Relaxed structures from a DFT study of these cases:
- tetrakis(dimethylamido)hafnium adsorbed on a full inhibitor layer of bis(dimethylamino)dimethylsilane (bound by SiMe2(NMe2)2 + H* → SiC4H12N* + C2H7N; 2.3 per nm²) on hydroxylated monoclinic ZrO2(-111), with 4.5 bridging OH per nm²
- the reaction O-[C4H12NSi]* + Hf(NMe2)4 → O-Hf(NMe2)3* + [C4H12NSi]NMe2* (Hf(NMe2)4 = tetrakis(dimethylamido)hafnium) at a full inhibitor layer of bis(dimethylamino)dimethylsilane (bound by SiMe2(NMe2)2 + H* → SiC4H12N* + C2H7N; 2.3 per nm²) on hydroxylated monoclinic ZrO2(-111), with 4.5 bridging OH per nm²
- the reaction O-H* + Hf(NMe2)4 → O-Hf(NMe2)3* + HNMe2 (Hf(NMe2)4 = tetrakis(dimethylamido)hafnium) at a full inhibitor layer of bis(dimethylamino)dimethylsilane (bound by SiMe2(NMe2)2 + H* → SiC4H12N* + C2H7N; 2.3 per nm²) on hydroxylated monoclinic ZrO2(-111), with 4.5 bridging OH per nm²
- tetrakis(dimethylamido)hafnium adsorbed on a full inhibitor layer of bis(dimethylamino)dimethylsilane (bound by SiMe2(NMe2)2 + H* → SiC4H12N* + C2H7N; 2.3 per nm²), less one molecule per cell, on hydroxylated monoclinic ZrO2(-111), with 4.5 bridging OH per nm²
- the reaction O-H* + Hf(NMe2)4 → O-Hf(NMe2)3* + HNMe2 (Hf(NMe2)4 = tetrakis(dimethylamido)hafnium) at a full inhibitor layer of bis(dimethylamino)dimethylsilane (bound by SiMe2(NMe2)2 + H* → SiC4H12N* + C2H7N; 2.3 per nm²), less one molecule per cell, on hydroxylated monoclinic ZrO2(-111), with 4.5 bridging OH per nm²
- the reaction O-[C4H12NSi]* + Hf(NMe2)4 → O-Hf(NMe2)3* + [C4H12NSi]NMe2* (Hf(NMe2)4 = tetrakis(dimethylamido)hafnium) at a full inhibitor layer of bis(dimethylamino)dimethylsilane (bound by SiMe2(NMe2)2 + H* → SiC4H12N* + C2H7N; 2.3 per nm²), less one molecule per cell, on hydroxylated monoclinic ZrO2(-111), with 4.5 bridging OH per nm²

They can include metastable forms and reference structures, such as a clean host or a free molecule. Learned potentials proposed many of the starting structures, and made any amorphous part.

A slab (C20H69HfN7O78Si3Zr36), relaxed in r2SCAN+rVV10 with the first 45 atoms held:
214
Lattice="11.9703 0 0 -4.9808 11.1149 0 0 0 32.5" pbc="T T F"
H 0.136 2.003 6.001
H 6.455 5.707 6.001
H 0.808 9.414 6
H 7.439 2.711 6.131
H 1.79 6.416 6.131
H -3.862 10.115 6.135
O -0.314 2.757 6.399
O 6.005 6.461 6.4
O 0.357 10.167 6.4
O 7.946 3.331 6.665
O 2.297 7.037 6.664
O -3.355 10.739 6.665
O 10.665 0.424 7.316
O 5.014 4.129 7.315
O -0.636 7.834 7.316
O 4.149 0.677 7.63
O 8.146 0.699 7.563
Zr 9.684 2.355 7.648
O -1.501 4.382 7.631
O 2.496 4.404 7.561
Zr 4.033 6.059 7.648
O -3.155 8.109 7.562
O 4.819 8.087 7.63
Zr -1.617 9.764 7.648
Zr 3.741 2.632 8.046
Zr -1.91 6.337 8.046
Zr 4.411 10.042 8.046
Zr 6.226 0.108 8.101
Zr 0.575 3.813 8.1
Zr 6.894 7.518 8.101
O 1.751 2.014 8.175
O 8.07 5.719 8.178
O 2.42 9.424 8.178
Zr 0.501 0.4 8.405
Zr 6.821 4.106 8.405
Zr 1.17 7.811 8.405
O 5.89 2.14 8.743
O 0.24 5.845 8.743
O 6.559 9.55 8.743
O -0.659 2.231 9.026
O 5.661 5.936 9.027
O 0.01 9.641 9.027
O 8.57 3.07 9.241
O 2.919 6.775 9.241
O -2.731 10.48 9.241
O 3.789 2.991 9.988
O -1.861 6.696 9.989
O 4.459 10.402 9.99
O 6.674 0.176 10.312
O 1.024 3.882 10.312
O 7.344 7.587 10.312
O 0.248 0.314 10.539
O 6.568 4.019 10.539
O 0.918 7.724 10.54
Zr 5.557 2.027 10.85
Zr -0.094 5.733 10.85
Zr 6.226 9.438 10.851
O 4.254 0.466 11.1
O -1.396 4.171 11.1
O 4.923 7.877 11.099
Zr -0.269 2.322 11.162
Zr 6.051 6.027 11.163
Zr 0.4 9.732 11.163
Zr 8.617 3.537 11.27
Zr 2.967 7.242 11.271
Zr -2.684 10.946 11.271
O 9.733 1.734 11.388
O 4.082 5.439 11.389
O -1.568 9.144 11.388
Zr 8.429 0.16 11.576
Zr 2.778 3.864 11.574
Zr -2.873 7.57 11.576
O 1.803 1.848 11.897
O 8.125 5.554 11.896
O 2.474 9.26 11.897
O 7.297 1.984 12.076
O 1.646 5.689 12.079
O -4.004 9.394 12.079
O 4.587 2.998 12.425
O -1.062 6.704 12.427
O 5.259 10.409 12.429
O -0.236 2.688 13.189
O 6.087 6.399 13.186
O 0.434 10.099 13.188
O 8.905 3.612 13.5
O 3.253 7.319 13.5
O -2.398 11.023 13.502
O 8.103 0.025 13.672
O 2.451 3.726 13.669
O -3.198 7.433 13.672
Zr 1.5 1.744 14.046
Zr 7.821 5.45 14.044
Zr 2.171 9.155 14.043
Zr 7.703 1.995 14.361
Zr 4.57 3.276 14.382
Zr 2.054 5.695 14.357
Zr -1.078 6.982 14.384
Zr -3.597 9.401 14.365
Zr 5.241 10.688 14.386
O 5.7 1.442 14.487
O 0.052 5.147 14.49
O 6.372 8.852 14.493
O 0.282 0.143 14.573
O 6.6 3.851 14.559
O 0.953 7.552 14.568
O 9.814 1.598 14.835
Zr -1.292 3.569 14.755
O 4.165 5.302 14.819
Zr 5.026 7.275 14.753
O -1.485 9.007 14.828
Zr -0.626 10.981 14.754
O 3.305 1.752 15.115
O -2.344 5.455 15.112
O 3.976 9.162 15.113
O 0.493 2.735 15.726
O 6.811 6.437 15.726
O 1.163 10.146 15.725
H 1.021 3.459 16.111
H 7.338 7.159 16.114
H 1.686 10.871 16.111
O 7.69 1.587 16.393
O 2.055 5.236 16.387
O -3.6 8.954 16.396
H 5.484 4.39 16.82
H -0.159 8.104 16.85
H 11.095 0.659 16.868
H 2.123 7.892 16.921
H 1.451 0.498 16.959
H 7.801 4.242 17.008
H -1.427 6.857 17.045
H 4.236 3.135 17.094
H 4.812 10.562 17.067
N 9.706 3.327 17.239
N 4.041 7.018 17.203
N -1.612 10.731 17.212
H 9.115 5.36 17.347
H 3.393 9.034 17.349
H 2.735 1.636 17.352
C 4.63 4.101 17.438
Si 3.272 5.396 17.443
C -1.031 7.804 17.436
C 10.217 0.383 17.457
Si 8.899 1.721 17.461
C 3.013 8.031 17.536
Si -2.381 9.11 17.451
C 2.352 0.637 17.557
C 8.718 4.376 17.584
H 5.001 0.798 17.873
H -0.596 4.458 17.9
H 5.678 8.201 17.854
H 0.298 10.169 17.935
H -0.376 2.708 17.981
H 5.932 6.458 17.986
C -1.096 3.51 18.128
C 5.194 7.249 18.101
C -0.446 10.946 18.097
H 10.552 0.149 18.472
H 5.001 3.917 18.451
H -0.691 7.574 18.451
H 2.082 0.572 18.619
H 2.726 7.952 18.59
H 8.47 4.341 18.652
C 2.493 5.351 19.149
C 8.097 1.69 19.152
H 7.335 2.467 19.239
H -1.402 3.539 19.183
H 1.593 5.968 19.196
H 4.873 7.302 19.151
C -3.14 9.055 19.164
H -4.038 9.673 19.234
H -0.739 10.954 19.156
H 7.593 0.727 19.283
H 2.192 4.32 19.366
H -3.437 8.023 19.378
H 1.006 8.925 19.736
H 3.7 2.014 19.828
H 3.168 5.665 19.949
H 8.796 1.803 19.986
H -2.448 9.361 19.953
H 3.402 9.736 20.009
H 5.378 2.305 20.272
C 4.359 2.246 20.676
C 0.924 9.025 20.829
H 4.084 3.251 21.036
H -0.124 9.242 21.059
C 3.184 9.775 21.087
H 1.164 8.04 21.261
H 2.264 0.703 21.369
N 1.791 10.06 21.35
H 3.486 8.805 21.512
H 3.827 10.546 21.518
N 4.277 1.247 21.722
H 8.369 3.587 21.698
H 6.602 3.662 21.777
C 2.919 1.06 22.18
C 7.496 3.373 22.335
Hf 6.046 0.52 22.431
H 2.484 1.999 22.554
N 7.438 1.983 22.716
H 9.53 1.672 22.887
H 2.888 0.326 22.987
H 7.569 4.031 23.213
C 8.605 1.587 23.478
H 8.522 0.544 23.809
H 0.792 8.767 23.78
N 0.625 10.805 24.229
H 8.733 2.204 24.381
C 0.58 9.418 24.63
H 5.403 1.63 25.019
H -0.408 9.143 25.031
C 5.349 0.585 25.341
H 1.318 9.198 25.417
H 4.349 0.423 25.77
H 6.081 0.451 26.152

A slab (C20H69HfN7O78Si3Zr36), relaxed in r2SCAN+rVV10 with the first 45 atoms held:
214
Lattice="11.9703 0 0 -4.9808 11.1149 0 0 0 32.5" pbc="T T F"
H 0.136 2.003 6.001
H 6.455 5.707 6.001
H 0.808 9.414 6
H 7.439 2.711 6.131
H 1.79 6.416 6.131
H -3.862 10.115 6.135
O -0.314 2.757 6.399
O 6.005 6.461 6.4
O 0.357 10.167 6.4
O 7.946 3.331 6.665
O 2.297 7.037 6.664
O -3.355 10.739 6.665
O 10.665 0.424 7.316
O 5.014 4.129 7.315
O -0.636 7.834 7.316
O 4.149 0.677 7.63
O 8.146 0.699 7.563
Zr 9.684 2.355 7.648
O -1.501 4.382 7.631
O 2.496 4.404 7.561
Zr 4.033 6.059 7.648
O -3.155 8.109 7.562
O 4.819 8.087 7.63
Zr -1.617 9.764 7.648
Zr 3.741 2.632 8.046
Zr -1.91 6.337 8.046
Zr 4.411 10.042 8.046
Zr 6.226 0.108 8.101
Zr 0.575 3.813 8.1
Zr 6.894 7.518 8.101
O 1.751 2.014 8.175
O 8.07 5.719 8.178
O 2.42 9.424 8.178
Zr 0.501 0.4 8.405
Zr 6.821 4.106 8.405
Zr 1.17 7.811 8.405
O 5.89 2.14 8.743
O 0.24 5.845 8.743
O 6.559 9.55 8.743
O -0.659 2.231 9.026
O 5.661 5.936 9.027
O 0.01 9.641 9.027
O 8.57 3.07 9.241
O 2.919 6.775 9.241
O -2.731 10.48 9.241
O 3.789 2.992 9.989
O -1.862 6.696 9.99
O 4.459 10.401 9.988
O 6.674 0.177 10.311
O 1.024 3.882 10.311
O 7.344 7.586 10.312
O 0.248 0.314 10.539
O 6.568 4.02 10.539
O 0.917 7.724 10.539
Zr 5.556 2.028 10.85
Zr 6.227 9.437 10.85
Zr -0.094 5.733 10.851
O 4.254 0.467 11.099
O -1.396 4.172 11.098
O 4.923 7.877 11.099
Zr -0.269 2.323 11.163
Zr 6.051 6.028 11.162
Zr 0.4 9.732 11.162
Zr 8.618 3.538 11.27
Zr 2.966 7.241 11.271
Zr -2.684 10.946 11.271
O 9.733 1.735 11.389
O 4.082 5.439 11.388
O -1.568 9.143 11.389
Zr 8.428 0.16 11.573
Zr 2.777 3.865 11.576
Zr -2.873 7.57 11.578
O 1.804 1.849 11.896
O 8.124 5.554 11.898
O 2.472 9.259 11.895
O 7.297 1.986 12.075
O 1.646 5.689 12.079
O -4.004 9.394 12.078
O 4.587 2.999 12.426
O -1.062 6.703 12.43
O 5.258 10.408 12.425
O -0.234 2.692 13.188
O 6.086 6.399 13.187
O 0.432 10.1 13.187
O 8.906 3.615 13.5
O 3.251 7.318 13.499
O -2.395 11.024 13.502
O 8.102 0.025 13.666
O 2.453 3.729 13.671
O -3.198 7.435 13.675
Zr 1.502 1.746 14.046
Zr 7.821 5.45 14.047
Zr 2.169 9.156 14.042
Zr 7.704 1.993 14.354
Zr 4.57 3.278 14.383
Zr 2.054 5.695 14.366
Zr -1.08 6.982 14.387
Zr -3.596 9.405 14.368
Zr 5.242 10.689 14.381
O 5.701 1.444 14.485
O 0.052 5.148 14.496
O 6.373 8.853 14.494
O 0.282 0.145 14.561
O 6.602 3.849 14.562
O 0.952 7.553 14.57
Zr 5.023 7.279 14.747
O 9.817 1.598 14.823
Zr -1.292 3.569 14.758
O 4.166 5.304 14.822
O -1.485 9.009 14.831
Zr -0.623 10.981 14.754
O 3.306 1.752 15.118
O -2.346 5.455 15.117
O 3.975 9.165 15.105
O 0.497 2.733 15.725
O 6.808 6.437 15.727
O 1.165 10.15 15.721
H 1.025 3.453 16.115
H 7.332 7.158 16.117
H 1.692 10.876 16.103
O 7.703 1.54 16.38
O 2.056 5.237 16.397
O -3.604 8.99 16.402
H 11.136 0.634 16.83
H 5.505 4.44 16.82
H -0.19 8.078 16.847
H 2.067 7.889 16.938
H 1.49 0.537 17.013
H 7.81 4.208 16.957
H 4.863 10.526 17.035
H 4.273 3.17 17.093
H -1.479 6.854 17.057
N 9.716 3.295 17.213
N 4.003 7.051 17.2
N -1.588 10.731 17.241
H 3.329 9.058 17.311
C 10.259 0.353 17.418
H 2.803 1.648 17.383
Si 8.929 1.679 17.43
C 4.656 4.14 17.439
H 9.102 5.318 17.401
Si 3.276 5.414 17.449
C -1.06 7.793 17.443
C 2.966 8.056 17.531
Si -2.388 9.121 17.464
C 2.403 0.66 17.598
C 8.705 4.319 17.571
H 5.63 8.272 17.801
H 5.055 0.754 17.903
H -0.615 4.445 17.913
H 5.913 6.535 17.947
H -0.364 2.697 17.969
H 0.31 10.118 17.964
C -1.1 3.484 18.12
C 5.167 7.315 18.069
C -0.416 10.913 18.123
H 10.597 0.125 18.433
H 5.032 3.956 18.451
H -0.712 7.56 18.454
H 8.419 4.223 18.625
H 2.701 8.002 18.595
H 2.147 0.604 18.665
C 8.145 1.629 19.129
H 4.871 7.374 19.125
H 7.307 2.327 19.187
H -1.42 3.49 19.17
C 2.527 5.338 19.167
C -3.156 9.059 19.173
H -0.716 10.929 19.18
H 7.748 0.622 19.295
H 1.634 5.959 19.259
H -4.036 9.699 19.253
H 2.226 4.304 19.364
H -3.483 8.031 19.362
H 7.17 5.786 19.577
H 8.827 1.85 19.954
H 3.231 5.622 19.955
H -2.459 9.324 19.973
H 4.059 2.554 20.224
H 9.417 5.373 20.441
H 5.593 1.724 20.51
H 5.762 5.308 20.54
C 6.787 5.683 20.603
C 4.669 2.059 20.996
H 6.75 6.701 21.028
H 4.12 1.157 21.314
N 7.612 4.795 21.391
C 8.975 5.277 21.446
H 3.288 10.925 21.646
H 9.038 6.271 21.919
H 9.614 4.598 22.017
N 4.954 2.935 22.113
H 3.104 3.958 22.057
H 6.618 0.175 22.176
H 10.115 1.411 22.306
C 7.671 0.244 22.462
Hf 6.895 3.297 22.594
N 8.043 1.615 22.728
C 3.745 3.401 22.757
C 9.434 1.725 23.113
H 3.147 2.563 23.147
H 2.838 10.722 23.346
H 9.686 2.757 23.38
H 3.988 4.058 23.593
H 6.505 6.058 23.725
H 9.661 1.103 23.992
N 6.909 4.127 24.447
C 6.672 5.538 24.672
H 7.527 6.02 25.171
H 5.79 5.705 25.309
H 7.38 2.372 25.494
C 7.18 3.428 25.685
H 8.053 3.85 26.207
H 6.329 3.49 26.379

A slab (C20H69HfN7O78Si3Zr36), relaxed in r2SCAN+rVV10 with the first 45 atoms held:
214
Lattice="11.9703 0 0 -4.9808 11.1149 0 0 0 32.5" pbc="T T F"
H 0.136 2.003 6.001
H 6.455 5.707 6.001
H 0.808 9.414 6
H 7.439 2.711 6.131
H 1.79 6.416 6.131
H -3.862 10.115 6.135
O -0.314 2.757 6.399
O 6.005 6.461 6.4
O 0.357 10.167 6.4
O 7.946 3.331 6.665
O 2.297 7.037 6.664
O -3.355 10.739 6.665
O 10.665 0.424 7.316
O 5.014 4.129 7.315
O -0.636 7.834 7.316
O 4.149 0.677 7.63
O 8.146 0.699 7.563
Zr 9.684 2.355 7.648
O -1.501 4.382 7.631
O 2.496 4.404 7.561
Zr 4.033 6.059 7.648
O -3.155 8.109 7.562
O 4.819 8.087 7.63
Zr -1.617 9.764 7.648
Zr 3.741 2.632 8.046
Zr -1.91 6.337 8.046
Zr 4.411 10.042 8.046
Zr 6.226 0.108 8.101
Zr 0.575 3.813 8.1
Zr 6.894 7.518 8.101
O 1.751 2.014 8.175
O 8.07 5.719 8.178
O 2.42 9.424 8.178
Zr 0.501 0.4 8.405
Zr 6.821 4.106 8.405
Zr 1.17 7.811 8.405
O 5.89 2.14 8.743
O 0.24 5.845 8.743
O 6.559 9.55 8.743
O -0.659 2.231 9.026
O 5.661 5.936 9.027
O 0.01 9.641 9.027
O 8.57 3.07 9.241
O 2.919 6.775 9.241
O -2.731 10.48 9.241
O 3.789 2.991 9.989
O -1.861 6.696 9.99
O 4.459 10.401 9.99
O 6.674 0.177 10.314
O 1.024 3.882 10.313
O 7.344 7.588 10.314
O 0.248 0.314 10.541
O 6.568 4.019 10.541
O 0.918 7.724 10.542
Zr 5.557 2.027 10.85
Zr -0.094 5.732 10.851
Zr 6.226 9.438 10.851
O 4.254 0.466 11.102
O -1.396 4.171 11.102
O 4.924 7.877 11.101
Zr -0.269 2.323 11.164
Zr 6.051 6.028 11.164
Zr 0.401 9.733 11.164
Zr 8.617 3.536 11.271
Zr 2.967 7.242 11.272
Zr -2.683 10.946 11.271
O 9.734 1.734 11.391
O 4.083 5.439 11.391
O -1.568 9.144 11.391
Zr 8.428 0.16 11.578
Zr 2.778 3.865 11.577
Zr -2.872 7.57 11.577
O 1.804 1.849 11.898
O 8.126 5.554 11.897
O 2.475 9.26 11.898
O 7.298 1.984 12.077
O 1.647 5.689 12.079
O -4.004 9.394 12.08
O 4.587 2.997 12.428
O -1.061 6.703 12.429
O 5.258 10.408 12.431
O -0.236 2.689 13.191
O 6.088 6.399 13.188
O 0.434 10.098 13.19
O 8.905 3.612 13.503
O 3.254 7.32 13.503
O -2.398 11.023 13.504
O 8.104 0.026 13.675
O 2.452 3.729 13.673
O -3.197 7.434 13.674
Zr 1.501 1.745 14.048
Zr 7.822 5.45 14.046
Zr 2.172 9.156 14.046
Zr 7.704 1.995 14.367
Zr 4.571 3.277 14.384
Zr 2.055 5.697 14.364
Zr -1.077 6.982 14.386
Zr -3.596 9.401 14.368
Zr 5.242 10.688 14.388
O 5.702 1.443 14.491
O 0.054 5.148 14.496
O 6.372 8.853 14.493
O 0.283 0.143 14.574
O 6.601 3.851 14.561
O 0.954 7.553 14.57
O 9.815 1.598 14.84
Zr -1.292 3.569 14.758
O 4.167 5.303 14.823
Zr 5.028 7.276 14.755
O -1.484 9.007 14.83
Zr -0.626 10.981 14.755
O 3.306 1.752 15.116
O -2.343 5.454 15.115
O 3.976 9.162 15.116
O 0.495 2.735 15.728
O 6.816 6.438 15.725
O 1.166 10.145 15.725
H 1.022 3.458 16.116
H 7.342 7.159 16.115
H 1.688 10.868 16.115
O 7.69 1.586 16.401
O 2.059 5.25 16.397
O -3.603 8.955 16.4
H 5.489 4.387 16.82
H 11.1 0.671 16.885
H 2.142 7.907 16.949
H -0.163 8.096 16.862
H 1.452 0.503 16.952
H 7.799 4.248 17.006
H -1.445 6.859 17.038
H 4.231 3.138 17.078
H 4.818 10.571 17.066
N 9.702 3.331 17.247
N 4.057 7.02 17.214
N -1.613 10.733 17.211
H 2.736 1.638 17.354
C 4.632 4.097 17.434
H 9.111 5.365 17.362
C -1.041 7.798 17.441
H 3.422 9.04 17.371
C 10.219 0.389 17.467
Si 8.898 1.724 17.472
Si 3.28 5.4 17.45
Si -2.384 9.112 17.456
C 2.351 0.64 17.555
C 8.712 4.379 17.589
C 3.037 8.039 17.557
H 5.006 0.798 17.86
H -0.598 4.468 17.893
H 5.706 8.19 17.857
H 0.296 10.169 17.933
H -0.377 2.718 17.99
H 5.948 6.445 17.988
C -1.098 3.522 18.131
C 5.216 7.242 18.107
C -0.445 10.95 18.092
H 5 3.897 18.445
H 10.549 0.147 18.482
H -0.709 7.555 18.456
H 2.075 0.573 18.615
H 2.758 7.959 18.614
H 8.456 4.339 18.657
C 8.095 1.691 19.164
H 7.304 2.441 19.237
H -1.4 3.561 19.187
C 2.51 5.348 19.16
H 1.623 5.982 19.224
H 4.901 7.296 19.159
C -3.142 9.068 19.171
H -4.045 9.679 19.234
H -0.734 10.966 19.152
H 7.626 0.712 19.31
H 2.192 4.32 19.364
H -3.429 8.036 19.397
H 1.02 8.913 19.687
H 3.68 2.043 19.764
H 8.79 1.842 19.995
H 3.199 5.636 19.959
H -2.452 9.391 19.957
H 3.383 9.743 20.118
H 5.35 2.261 20.275
C 4.316 2.229 20.641
C 0.877 8.971 20.776
H 4.063 3.233 21.02
H -0.186 9.165 20.956
H 2.156 0.714 21.177
H 1.107 7.974 21.187
C 3.108 9.743 21.185
N 1.697 9.996 21.383
H 3.401 8.762 21.592
N 4.159 1.205 21.652
H 3.71 10.51 21.677
H 6.639 3.437 21.793
C 2.774 1.037 22.031
H 8.388 3.335 22.041
H 2.337 1.976 22.406
Hf 5.848 0.394 22.472
C 7.409 3.164 22.517
H 2.682 0.282 22.815
N 7.256 1.793 22.944
H 7.334 3.865 23.364
H 9.282 1.487 23.493
H 0.698 8.574 23.75
C 8.267 1.421 23.915
N 0.256 10.574 24.162
H 8.118 0.391 24.258
C 0.273 9.184 24.549
H 8.239 2.07 24.805
H -0.74 8.809 24.764
H 4.726 1.368 24.886
C 4.708 0.318 25.202
H 3.664 0.069 25.447
H 0.875 9.021 25.457
H 5.292 0.246 26.133

A slab (C12H45N3O78Si3Zr36), relaxed in r2SCAN+rVV10 with the first 45 atoms held:
177
Lattice="11.9703 0 0 -4.9808 11.1149 0 0 0 27.5" pbc="T T F"
H 0.136 2.003 6.001
H 6.455 5.707 6.001
H 0.808 9.414 6
H 7.439 2.711 6.131
H 1.79 6.416 6.131
H -3.862 10.115 6.135
O -0.314 2.757 6.399
O 6.005 6.461 6.4
O 0.357 10.167 6.4
O 7.946 3.331 6.665
O 2.297 7.037 6.664
O -3.355 10.739 6.665
O 10.665 0.424 7.316
O 5.014 4.129 7.315
O -0.636 7.834 7.316
O 4.149 0.677 7.63
O 8.146 0.699 7.563
Zr 9.684 2.355 7.648
O -1.501 4.382 7.631
O 2.496 4.404 7.561
Zr 4.033 6.059 7.648
O -3.155 8.109 7.562
O 4.819 8.087 7.63
Zr -1.617 9.764 7.647
Zr 3.741 2.632 8.046
Zr -1.91 6.337 8.046
Zr 4.411 10.042 8.046
Zr 6.226 0.108 8.101
Zr 0.575 3.813 8.1
Zr 6.894 7.518 8.101
O 1.751 2.014 8.175
O 8.07 5.719 8.178
O 2.42 9.424 8.178
Zr 0.501 0.4 8.405
Zr 6.821 4.106 8.405
Zr 1.17 7.811 8.405
O 5.89 2.14 8.743
O 0.24 5.845 8.743
O 6.559 9.55 8.743
O -0.659 2.231 9.026
O 5.661 5.936 9.027
O 0.01 9.641 9.027
O 8.57 3.07 9.241
O 2.919 6.775 9.241
O -2.731 10.48 9.241
O 3.789 2.992 9.989
O -1.861 6.697 9.989
O 4.459 10.402 9.989
O 6.674 0.176 10.312
O 1.024 3.881 10.311
O 7.343 7.586 10.312
O 0.248 0.315 10.539
O 6.568 4.019 10.539
O 0.917 7.724 10.539
Zr 5.556 2.027 10.85
Zr -0.094 5.732 10.85
Zr 6.225 9.437 10.85
O 4.254 0.467 11.099
O -1.396 4.172 11.099
O 4.923 7.877 11.1
Zr -0.269 2.323 11.162
Zr 6.051 6.028 11.162
Zr 0.4 9.733 11.162
Zr 8.617 3.536 11.271
Zr 2.966 7.241 11.271
Zr -2.684 10.946 11.271
O 9.733 1.734 11.389
O 4.083 5.439 11.389
O -1.568 9.144 11.389
Zr 8.428 0.161 11.576
Zr 2.778 3.865 11.576
Zr -2.873 7.57 11.576
O 1.804 1.849 11.897
O 8.124 5.554 11.897
O 2.473 9.259 11.897
O 7.296 1.984 12.077
O 1.646 5.689 12.077
O -4.004 9.394 12.077
O 4.588 2.997 12.427
O -1.063 6.702 12.427
O 5.257 10.407 12.427
O -0.234 2.693 13.187
O 6.086 6.399 13.187
O 0.435 10.103 13.187
O 8.904 3.613 13.5
O 3.254 7.318 13.501
O -2.397 11.023 13.501
O 8.104 0.025 13.672
O 2.453 3.73 13.672
O -3.197 7.435 13.672
Zr 1.501 1.745 14.045
Zr 7.821 5.45 14.045
Zr 2.171 9.155 14.045
Zr 7.704 1.993 14.365
Zr 4.572 3.277 14.384
Zr 2.054 5.698 14.365
Zr -1.079 6.982 14.384
Zr -3.596 9.403 14.365
Zr 5.241 10.687 14.384
O 5.702 1.444 14.494
O 0.052 5.149 14.494
O 6.372 8.854 14.495
O 0.283 0.145 14.565
O 6.602 3.85 14.564
O 0.952 7.555 14.565
O 9.817 1.599 14.827
Zr -1.293 3.57 14.752
O 4.167 5.304 14.826
Zr 5.026 7.275 14.752
O -1.484 9.009 14.827
Zr -0.624 10.98 14.752
O 3.305 1.752 15.113
O -2.345 5.456 15.114
O 3.975 9.161 15.113
O 0.494 2.733 15.725
O 6.813 6.437 15.725
O 1.163 10.143 15.725
H 1.019 3.454 16.114
H 7.339 7.159 16.114
H 1.688 10.864 16.114
O 7.703 1.563 16.395
O 2.053 5.264 16.395
O -3.597 8.971 16.395
H 11.129 0.675 16.832
H 5.48 4.383 16.831
H -0.171 8.089 16.833
H 1.471 0.516 16.971
H 7.794 4.221 16.975
H 2.14 7.925 16.969
H 4.869 10.557 17.047
H 4.204 3.148 17.058
H -1.447 6.854 17.056
N 9.703 3.32 17.228
N 4.05 7.026 17.226
N -1.6 10.732 17.226
C 10.262 0.386 17.429
H 2.764 1.641 17.365
C 4.615 4.095 17.433
H 9.089 5.345 17.366
C -1.037 7.8 17.433
H 3.433 9.051 17.366
Si 8.922 1.703 17.453
Si 3.272 5.408 17.453
Si -2.379 9.114 17.453
C 2.373 0.648 17.57
C 8.697 4.352 17.573
C 3.041 8.056 17.569
H 5.044 0.77 17.862
H -0.603 4.47 17.867
H 5.713 8.18 17.86
H -0.376 2.723 17.982
H 5.941 6.433 17.983
H 0.291 10.138 17.983
C -1.1 3.525 18.113
C 5.217 7.236 18.11
C -0.433 10.94 18.111
H 10.613 0.157 18.44
H 4.97 3.874 18.444
H -0.684 7.576 18.445
H 2.101 0.585 18.632
H 8.427 4.291 18.635
H 2.768 7.993 18.631
C 8.157 1.63 19.161
H -1.405 3.573 19.167
C 2.506 5.341 19.161
H 1.615 5.968 19.235
H 4.911 7.289 19.164
C -3.146 9.046 19.161
H -4.03 9.68 19.239
H -0.738 10.992 19.165
H 7.811 0.605 19.334
H 7.287 2.283 19.251
H -3.468 8.016 19.349
H 2.193 4.309 19.355
H 8.858 1.872 19.964
H 3.196 5.622 19.96
H -2.453 9.316 19.962
